Relaxed structures from a DFT study of the reaction AsH2C(CH3)3(g) → AsHC(CH3)3* + H* (dissociative adsorption) at two bonded surface atoms (bare Ge and bare Ge) on otherwise H-covered Ge(110)

They can include metastable forms and reference structures, such as a clean host or a free molecule. Learned potentials proposed many of the starting structures, and made any amorphous part.

A slab (AsC4Ge60H33), relaxed in r2SCAN+rVV10 with the first 24 atoms held:
98
Lattice="12.0007 0 0 0 11.3144 0 0 0 27.5" pbc="T T F"
H 0 0.889 6
H 4 0.889 6
H 8.001 0.889 6
H 2 3.354 6
H 6 3.354 6
H 10.001 3.354 6
H 0 6.546 6
H 4 6.546 6
H 8.001 6.546 6
H 2 9.011 6
H 6 9.011 6
H 10.001 9.011 6
Ge 0 0 7.257
Ge 4 0 7.257
Ge 8.001 0 7.257
Ge 2 4.243 7.257
Ge 6 4.243 7.257
Ge 10.001 4.243 7.257
Ge 0 5.657 7.257
Ge 4 5.657 7.257
Ge 8.001 5.657 7.257
Ge 2 9.9 7.257
Ge 6 9.9 7.257
Ge 10.001 9.9 7.257
Ge 0.001 1.415 9.237
Ge 4.002 1.415 9.235
Ge 7.998 1.417 9.235
Ge 2.001 2.826 9.237
Ge 5.999 2.829 9.236
Ge 10.001 2.825 9.232
Ge 0.003 7.074 9.235
Ge 3.999 7.066 9.247
Ge 7.999 7.073 9.235
Ge 2.004 8.485 9.237
Ge 5.997 8.483 9.233
Ge 10.001 8.485 9.236
Ge 0.007 0 11.231
Ge 7.993 0.005 11.228
Ge 2.011 4.246 11.229
Ge 5.992 4.24 11.227
Ge 9.998 4.245 11.217
Ge 0.003 5.654 11.223
Ge 7.994 5.652 11.221
Ge 2.004 9.894 11.235
Ge 6.001 9.894 11.225
Ge 9.998 9.908 11.224
Ge 4.002 11.312 11.225
Ge 4.004 5.673 11.26
Ge 4.025 1.417 13.217
Ge 7.982 1.425 13.221
Ge 11.993 1.421 13.227
Ge 2.012 2.813 13.229
Ge 9.991 2.826 13.205
Ge 5.998 2.867 13.246
Ge 0.003 7.091 13.199
Ge 7.992 7.059 13.215
Ge 2.033 8.468 13.22
Ge 5.984 8.459 13.2
Ge 9.985 8.473 13.2
Ge 4.008 7.009 13.318
Ge 2.153 4.493 15.029
Ge 5.888 4.34 15.196
Ge 9.978 4.255 15.17
Ge 7.966 5.626 15.187
Ge 11.984 5.641 15.162
Ge 1.998 9.909 15.192
Ge 6.015 9.882 15.171
Ge 9.98 9.892 15.173
Ge 4.02 11.269 15.169
Ge 7.994 11.294 15.181
Ge 11.978 11.271 15.175
Ge 4.061 5.993 15.594
H 4.066 0.838 16.437
H 11.918 0.84 16.444
H 10 3.344 16.417
H 6.011 3.385 16.416
H 8.024 6.542 16.429
H 11.998 6.55 16.413
H 6.011 9.005 16.439
H 9.988 9.005 16.435
H 8 0.856 16.452
H 1.993 9.03 16.461
As 2.247 3.181 17.18
H 1.761 1.758 17.259
H 3.696 2.974 17.522
H 11.649 4.563 17.978
H 1.744 6.005 18.166
H 11.625 2.924 18.644
C 0.016 3.934 18.789
C 1.538 3.952 18.872
C 2.069 5.375 18.996
H 3.16 5.404 19.032
H 11.606 4.323 19.725
H 1.677 2.046 19.923
H 1.687 5.814 19.923
C 2.033 3.073 20.015
H 3.123 3.059 20.075
H 1.652 3.476 20.959

A slab (AsC4Ge60H33), relaxed in r2SCAN+rVV10 with the first 24 atoms held:
98
Lattice="12.0007 0 0 0 11.3144 0 0 0 27.5" pbc="T T F"
H 0 0.889 6
H 4 0.889 6
H 8.001 0.889 6
H 2 3.354 6
H 6 3.354 6
H 10.001 3.354 6
H 0 6.546 6
H 4 6.546 6
H 8.001 6.546 6
H 2 9.011 6
H 6 9.011 6
H 10.001 9.011 6
Ge 0 0 7.257
Ge 4 0 7.257
Ge 8.001 0 7.257
Ge 2 4.243 7.257
Ge 6 4.243 7.257
Ge 10.001 4.243 7.257
Ge 0 5.657 7.257
Ge 4 5.657 7.257
Ge 8.001 5.657 7.257
Ge 2 9.9 7.257
Ge 6 9.9 7.257
Ge 10.001 9.9 7.257
Ge 0.002 1.415 9.237
Ge 4.003 1.415 9.235
Ge 7.998 1.418 9.235
Ge 2.002 2.825 9.237
Ge 6 2.83 9.236
Ge 10.001 2.825 9.232
Ge 0.004 7.075 9.233
Ge 4 7.066 9.247
Ge 8 7.074 9.235
Ge 2.005 8.485 9.237
Ge 5.998 8.483 9.234
Ge 10.001 8.485 9.236
Ge 0.008 0 11.23
Ge 7.994 0.006 11.228
Ge 2.012 4.247 11.228
Ge 5.993 4.241 11.227
Ge 9.999 4.246 11.216
Ge 0.004 5.654 11.219
Ge 7.995 5.654 11.222
Ge 2.006 9.895 11.234
Ge 6.002 9.894 11.226
Ge 9.998 9.909 11.223
Ge 4.004 11.312 11.224
Ge 4.006 5.674 11.262
Ge 4.026 1.418 13.215
Ge 7.984 1.426 13.22
Ge 11.993 1.422 13.226
Ge 2.012 2.813 13.227
Ge 9.992 2.828 13.203
Ge 5.999 2.868 13.245
Ge 0.004 7.093 13.192
Ge 7.993 7.061 13.216
Ge 2.034 8.47 13.22
Ge 5.985 8.46 13.203
Ge 9.987 8.476 13.198
Ge 4.008 7.01 13.32
Ge 2.15 4.493 15.026
Ge 5.887 4.339 15.195
Ge 9.976 4.257 15.167
Ge 7.965 5.628 15.188
Ge 11.981 5.644 15.154
Ge 2.001 9.912 15.191
Ge 6.018 9.887 15.173
Ge 9.986 9.892 15.172
Ge 4.022 11.273 15.169
Ge 8 11.295 15.181
Ge 11.981 11.275 15.175
Ge 4.058 5.988 15.596
H 4.065 0.845 16.434
H 11.922 0.843 16.445
H 10.001 3.345 16.413
H 6.014 3.383 16.413
H 8.023 6.543 16.43
H 11.991 6.561 16.398
H 6.013 9.01 16.44
H 9.998 9.004 16.433
H 8.014 0.857 16.451
H 1.997 9.035 16.461
As 2.241 3.194 17.188
H 1.773 1.765 17.284
H 3.691 3.009 17.538
H 11.613 4.512 17.973
H 1.662 6.027 18.137
H 11.644 2.889 18.676
C 0.004 3.913 18.796
C 1.525 3.977 18.871
C 2.015 5.417 18.97
H 3.105 5.476 18.993
H 11.586 4.311 19.725
H 1.741 2.09 19.944
H 1.633 5.857 19.897
C 2.051 3.134 20.027
H 3.139 3.169 20.093
H 1.646 3.529 20.964

A slab (AsC4Ge60H33), relaxed in r2SCAN+rVV10 with the first 24 atoms held:
98
Lattice="12.0007 0 0 0 11.3144 0 0 0 27.5" pbc="T T F"
H 0 0.889 6
H 4 0.889 6
H 8.001 0.889 6
H 2 3.354 6
H 6 3.354 6
H 10.001 3.354 6
H 0 6.546 6
H 4 6.546 6
H 8.001 6.546 6
H 2 9.011 6
H 6 9.011 6
H 10.001 9.011 6
Ge 0 0 7.257
Ge 4 0 7.257
Ge 8.001 0 7.257
Ge 2 4.243 7.257
Ge 6 4.243 7.257
Ge 10.001 4.243 7.257
Ge 0 5.657 7.257
Ge 4 5.657 7.257
Ge 8.001 5.657 7.257
Ge 2 9.9 7.257
Ge 6 9.9 7.257
Ge 10.001 9.9 7.257
Ge 0.002 1.416 9.236
Ge 4.002 1.419 9.229
Ge 7.995 1.416 9.237
Ge 2 2.828 9.242
Ge 5.999 2.832 9.236
Ge 10 2.824 9.234
Ge 0.003 7.075 9.232
Ge 3.999 7.065 9.25
Ge 8 7.073 9.234
Ge 2.004 8.484 9.236
Ge 5.997 8.481 9.234
Ge 10 8.485 9.236
Ge 7.988 0.003 11.231
Ge 2.01 4.249 11.241
Ge 5.995 4.245 11.227
Ge 9.998 4.246 11.219
Ge 0.002 5.657 11.22
Ge 7.997 5.658 11.224
Ge 2.009 9.893 11.233
Ge 5.996 9.885 11.232
Ge 9.994 9.911 11.222
Ge 0.007 11.309 11.225
Ge 4.004 11.311 11.21
Ge 4.004 5.672 11.267
Ge 4.028 1.417 13.192
Ge 7.981 1.428 13.221
Ge 11.988 1.413 13.219
Ge 2.007 2.797 13.235
Ge 9.992 2.826 13.207
Ge 5.998 2.87 13.243
Ge 0 7.112 13.182
Ge 7.994 7.067 13.218
Ge 5.974 8.449 13.214
Ge 2.041 8.468 13.221
Ge 9.982 8.492 13.207
Ge 3.998 6.985 13.343
Ge 2.147 4.464 15.041
Ge 11.992 5.659 15.133
Ge 4.026 11.284 15.141
Ge 5.897 4.33 15.202
Ge 9.987 4.269 15.164
Ge 7.968 5.63 15.183
Ge 2.009 9.918 15.186
Ge 6.015 9.89 15.174
Ge 9.991 9.911 15.185
Ge 7.995 11.301 15.185
Ge 11.996 11.286 15.177
Ge 4.052 5.955 15.635
H 4.063 0.898 16.373
H 11.979 0.877 16.431
H 6.055 3.369 16.409
H 10.01 3.373 16.424
H 0.018 6.544 16.4
H 8.024 6.543 16.426
H 5.998 9.024 16.449
H 9.996 9.017 16.442
H 7.985 0.865 16.453
H 2.014 9.05 16.462
As 1.583 3.573 17.396
H 0.141 3.167 17.562
H 2.443 0.67 17.784
H 4.376 2.417 17.879
H 1.492 4.921 18.061
C 2.109 1.075 18.74
H 1.036 0.9 18.832
C 3.951 2.804 18.806
C 2.452 2.55 18.893
H 4.188 3.868 18.87
H 2.613 0.512 19.532
H 4.448 2.298 19.64
H 0.79 2.994 20.236
C 1.875 3.103 20.191
H 2.127 4.155 20.334
H 2.3 2.54 21.029
